Relaxed structures: P2/c MgWO4(010) on P42/mnm SnO2(100)

2 cells of MgWO4(010) on 3 of SnO2(100), with [001] along [010]; the film is strained by +3.2% and −3.2% in the plane and +0.2% along its normal. The learned potential PET-MAD placed the film on the substrate, for up to three pairs of terminations. DFT then relaxed up to 6 Å on each side of the interface, with the rest of the substrate held and the rest of the film rigid, and the same atoms of each slab alone.

The interface (16 Mg, 112 O, 24 Sn and 16 W atoms), relaxed in r2SCAN+rVV10:
168
Lattice="0 4.7519 0 -9.6145 0 0 0 0 56" pbc="T T F"
O -6.41 1.725 7.276
O -3.206 1.725 7.276
O -0.001 1.725 7.276
Sn -8.013 2.321 8.31
Sn -4.808 2.321 8.31
Sn -1.603 2.321 8.31
O -6.41 3.425 9.169
O -3.205 3.425 9.169
O 0 3.425 9.169
O -8.013 0.973 9.827
O -4.809 0.973 9.827
O -1.604 0.973 9.827
Sn -6.411 0.005 10.712
Sn -3.206 0.005 10.712
Sn -0.001 0.005 10.712
O -8.013 3.822 11.619
O -4.809 3.822 11.619
O -1.604 3.822 11.619
O -6.41 1.451 12.171
O -3.205 1.451 12.171
O 0 1.451 12.171
Sn -8.012 2.376 13.084
Sn -4.807 2.376 13.084
Sn -1.602 2.376 13.084
O -6.41 3.3 14.007
O -3.205 3.3 14.007
O 0 3.3 14.007
O -8.012 0.923 14.536
O -4.807 0.923 14.536
O -1.602 0.923 14.536
Sn -6.41 0 15.46
Sn -3.205 0 15.46
Sn 0 0 15.46
O -8.012 3.828 16.383
O -4.807 3.828 16.383
O -1.602 3.828 16.383
O -6.41 1.452 16.912
O -3.205 1.452 16.912
O 0 1.452 16.912
Sn -8.012 2.376 17.836
Sn -4.807 2.376 17.836
Sn -1.602 2.376 17.836
O -6.41 3.3 18.759
O -3.205 3.3 18.759
O 0 3.3 18.759
O -8.012 0.923 19.288
O -4.807 0.923 19.288
O -1.602 0.923 19.288
Sn -6.41 0 20.212
Sn -3.205 0 20.212
Sn 0 0 20.212
O -8.021 3.812 21.109
O -4.811 3.805 21.08
O -1.587 3.806 21.11
O -9.613 1.44 21.702
O -6.418 1.415 21.705
O -3.192 1.409 21.701
Sn -4.807 2.396 22.546
Sn -8.026 2.399 22.602
Sn -1.58 2.381 22.61
O -3.191 3.398 23.329
O -6.419 3.399 23.378
O -9.606 3.375 23.535
O -4.782 1.113 24.131
O -1.598 1.029 24.183
O -8.025 1.076 24.17
Sn -6.363 0.012 24.876
Sn -3.216 4.675 24.875
Sn -0.004 4.723 25.117
O -4.798 3.76 25.657
O -1.704 3.756 25.831
O -7.874 4.066 25.983
O -0.451 0.828 27.011
O -3.264 1.879 27.213
O -5.724 0.638 27.315
O -7.801 2.071 27.572
Mg -2.099 3.442 27.747
Mg -6.843 3.76 27.755
W -4.472 1.302 28.378
W -9.118 1.365 28.449
O -3.408 4.524 28.827
O -5.428 2.849 28.866
O -0.603 2.85 28.874
O -8.173 4.569 28.973
O -0.652 0.47 30.039
O -3.353 2.196 30.027
O -5.434 0.455 30.076
O -8.2 2.221 30.181
W -4.388 3.696 30.53
W -9.221 3.734 30.593
Mg -6.793 1.333 31.346
Mg -2.002 1.341 31.309
O -5.62 2.982 31.623
O -0.861 3.003 31.647
O -3.173 4.442 31.614
O -8.008 4.465 31.685
O -5.624 0.611 33.003
O -0.817 0.611 33.003
O -7.998 2.075 33.005
O -3.191 2.075 33.005
Mg -6.811 3.719 33.322
Mg -2.004 3.719 33.322
W -9.216 1.343 34.1
W -4.409 1.343 34.1
O -5.431 2.861 34.568
O -0.623 2.861 34.568
O -8.192 4.577 34.565
O -3.384 4.577 34.565
O -5.431 0.484 35.762
O -0.624 0.484 35.762
O -8.193 2.201 35.766
O -3.386 2.201 35.766
W -9.216 3.719 36.231
W -4.408 3.719 36.231
Mg -6.811 1.343 37.008
Mg -2.004 1.343 37.008
O -5.625 2.987 37.327
O -0.818 2.987 37.327
O -7.998 4.453 37.325
O -3.191 4.453 37.325
O -5.624 0.611 38.666
O -0.817 0.611 38.666
O -7.998 2.075 38.668
O -3.191 2.075 38.668
Mg -6.811 3.719 38.986
Mg -2.004 3.719 38.986
W -9.216 1.343 39.763
W -4.409 1.343 39.763
O -5.431 2.861 40.231
O -0.623 2.861 40.231
O -8.192 4.577 40.228
O -3.384 4.577 40.228
O -5.431 0.484 41.425
O -0.624 0.484 41.425
O -8.193 2.201 41.429
O -3.386 2.201 41.429
W -9.216 3.719 41.894
W -4.408 3.719 41.894
Mg -6.811 1.343 42.672
Mg -2.004 1.343 42.672
O -5.625 2.987 42.99
O -0.818 2.987 42.99
O -7.998 4.453 42.989
O -3.191 4.453 42.989
O -5.633 0.61 44.326
O -0.826 0.61 44.326
O -7.989 2.076 44.328
O -3.182 2.076 44.328
Mg -6.812 3.72 44.669
Mg -2.005 3.72 44.669
W -9.215 1.343 45.405
W -4.408 1.343 45.405
O -5.449 2.824 45.913
O -0.642 2.824 45.913
O -8.175 4.616 45.909
O -3.367 4.616 45.909
O -5.454 0.433 47.072
O -0.647 0.433 47.072
O -8.177 2.251 47.078
O -3.37 2.251 47.078
W -9.225 3.715 47.627
W -4.417 3.715 47.627
Mg -6.817 1.338 48.093
Mg -2.01 1.338 48.093
O -5.564 2.849 48.675
O -0.757 2.849 48.675
O -8.078 4.586 48.673
O -3.271 4.586 48.673

The strained slab of P2/c MgWO4(010) alone (16 Mg, 64 O and 16 W atoms), relaxed in r2SCAN+rVV10:
96
Lattice="0 4.7519 0 -9.6145 0 0 0 0 34.56" pbc="T T F"
O -5.521 0.546 6.596
O -0.714 0.546 6.597
O -8.034 2.259 6.596
O -3.226 2.259 6.596
Mg -6.777 3.778 7.156
Mg -1.97 3.778 7.156
W -9.181 1.402 7.651
W -4.373 1.402 7.651
O -5.419 2.875 8.193
O -0.612 2.875 8.193
O -8.135 4.681 8.193
O -3.328 4.681 8.193
O -5.409 0.516 9.359
O -0.603 0.516 9.359
O -8.144 2.288 9.358
O -3.338 2.288 9.358
W -9.181 3.778 9.856
W -4.373 3.778 9.856
Mg -6.777 1.402 10.601
Mg -1.97 1.403 10.601
O -5.598 3.048 10.938
O -0.791 3.048 10.938
O -7.955 4.508 10.937
O -3.148 4.508 10.937
O -5.589 0.67 12.285
O -0.782 0.67 12.285
O -7.963 2.134 12.288
O -3.156 2.134 12.288
Mg -6.777 3.779 12.605
Mg -1.969 3.779 12.605
W -9.181 1.402 13.383
W -4.374 1.402 13.383
O -8.157 4.636 13.848
O -3.35 4.636 13.848
O -5.396 2.92 13.851
O -0.588 2.92 13.851
O -5.396 0.543 15.045
O -0.589 0.543 15.045
O -8.158 2.26 15.049
O -3.351 2.26 15.049
W -9.181 3.778 15.514
W -4.373 3.778 15.514
Mg -6.776 1.403 16.291
Mg -1.969 1.403 16.291
O -5.59 3.046 16.61
O -0.783 3.046 16.61
O -7.963 4.512 16.608
O -3.156 4.512 16.608
O -5.589 0.67 17.949
O -0.782 0.67 17.949
O -7.963 2.134 17.951
O -3.156 2.134 17.951
Mg -6.777 3.779 18.268
Mg -1.969 3.779 18.268
W -9.181 1.402 19.046
W -4.374 1.402 19.046
O -5.396 2.92 19.514
O -0.588 2.92 19.514
O -8.157 4.636 19.511
O -3.35 4.636 19.511
O -5.396 0.543 20.708
O -0.589 0.543 20.708
O -8.158 2.26 20.712
O -3.351 2.26 20.712
W -9.181 3.778 21.177
W -4.373 3.778 21.177
Mg -6.776 1.403 21.954
Mg -1.969 1.403 21.954
O -5.59 3.046 22.273
O -0.783 3.046 22.273
O -7.963 4.512 22.271
O -3.156 4.512 22.271
O -5.598 0.67 23.609
O -0.791 0.67 23.609
O -7.954 2.135 23.61
O -3.147 2.135 23.61
Mg -6.777 3.779 23.952
Mg -1.97 3.779 23.952
W -9.18 1.402 24.688
W -4.373 1.402 24.688
O -5.414 2.884 25.195
O -0.607 2.884 25.195
O -8.14 4.675 25.192
O -3.333 4.675 25.192
O -5.419 0.493 26.355
O -0.612 0.493 26.355
O -8.142 2.31 26.36
O -3.335 2.31 26.36
W -9.19 3.775 26.909
W -4.383 3.775 26.909
Mg -6.782 1.397 27.376
Mg -1.975 1.397 27.376
O -5.529 2.909 27.958
O -0.722 2.909 27.958
O -8.043 4.645 27.956
O -3.236 4.645 27.956
